Relaxed structures from a DFT study of these cases:
- WCl5 adsorbed on amorphous SiO2 with 4.1 OH per nm²
- the reaction O-H* + WCl5 → O-WCl4* + HCl on amorphous SiO2 with 4.1 OH per nm²
- the reaction WCl5 → WCl4* + Cl* on amorphous SiO2 with 4.1 OH per nm²

They can include metastable forms and reference structures, such as a clean host or a free molecule. Learned potentials proposed many of the starting structures, and made any amorphous part.

A slab (Cl4H11O60Si29W, net moment 1 μB), relaxed in r2SCAN+rVV10 with the first 34 atoms held:
105
Lattice="12.0481 0 0 -0.1842 12.0409 0 0 0 30" pbc="T T F"
H 6.495 8.504 6
H 1.397 2.37 6.221
H 5.891 4.253 6.189
H 11.44 11.547 6.236
O 0.269 11.59 6.618
O 0.771 2.226 6.933
O 8.161 3.645 7.092
H 10.634 4.226 7.212
Si 6.606 3.958 7.436
Si 6.571 8.685 7.449
Si 0.771 0.764 7.654
O 7.192 10.182 7.744
H 2.94 4.14 7.884
Si 9.444 3.98 8.027
O 5.941 2.668 8.148
O 7.549 7.546 8.092
O 5.076 8.57 8.086
O 2.237 0.405 8.21
O 6.488 5.182 8.481
O 9.145 0.083 8.704
O 11.695 0.874 8.784
O 9.067 5.368 8.81
O 3.884 10.753 8.875
O 9.703 2.679 8.951
Si 7.654 6.183 8.968
Si 7.948 10.878 9
Si 3.326 0.06 9.346
Si 10.2 1.178 9.301
Si 4.285 9.267 9.312
O 8.806 9.659 9.647
O 2.968 8.441 9.835
O 6.863 11.426 10.101
O 5.329 9.28 10.562
O 2.308 11.819 10.685
Si 3.007 4.297 9.33
O 3.014 5.893 9.464
O 4.471 1.162 9.656
Si 5.354 2.515 9.658
O 4.376 3.745 9.988
O 1.796 3.598 10.15
O 7.314 6.457 10.522
Si 2.854 7.023 10.574
O 6.534 2.621 10.774
O 10.345 1.092 10.901
Si 9.184 9.484 11.223
O 1.413 6.8 11.285
O 10.659 10.025 11.514
O 11.73 3.28 11.557
O 4.135 7.035 11.583
O 9.041 3.169 11.73
Si 1.299 3.317 11.671
Si 7.085 11.497 11.707
O 8.999 7.971 11.75
Si 10.454 2.361 11.916
Si 4.967 8.404 11.923
Si 7.607 2.445 11.969
Si 7.66 7.082 11.962
Si 2.002 0.289 12.137
O 7.94 0.868 12.065
O 8.148 10.358 12.107
O 1.959 1.923 12.209
O 0.317 11.815 12.358
O 6.401 7.95 12.528
O 1.708 4.582 12.635
Si 1.188 6.126 12.747
O 5.835 11.334 12.715
Si 11.409 10.615 12.82
O 3.99 9.257 12.879
O 7.96 5.933 13.051
O 11.717 6.142 13.331
O 2.746 11.615 13.259
O 10.732 1.812 13.397
O 0.226 9.359 13.355
O 7.077 2.83 13.457
O 1.937 7.19 13.737
O 10.351 11.259 13.892
Si 3.364 10.288 13.969
O 9.379 4.138 14.406
Si 8.663 5.578 14.449
Si 1.141 8.484 14.37
H 7.95 10.34 14.371
Si 5.934 11.328 14.372
Si 10.286 0.725 14.504
O 8.738 1.083 14.838
Si 7.355 1.914 14.784
O 6.188 0.815 14.884
Si 11.323 6.486 14.889
O 9.715 6.721 14.919
O 2.275 9.503 14.889
O 7.139 10.391 14.887
O 4.552 10.74 14.946
H 10.173 4.04 14.953
O 0.074 7.812 15.403
H 6.637 5.968 15.479
O 7.461 5.475 15.592
O 11.728 5.162 15.734
O 11.174 0.825 15.841
O 7.202 2.87 16.096
H 10.902 1.455 16.516
H 11.427 5.053 16.644
Cl 5.036 4.72 17.142
W 7.262 4.144 17.418
Cl 9.625 3.644 17.579
Cl 7.727 6.105 18.482
Cl 6.858 2.87 19.222
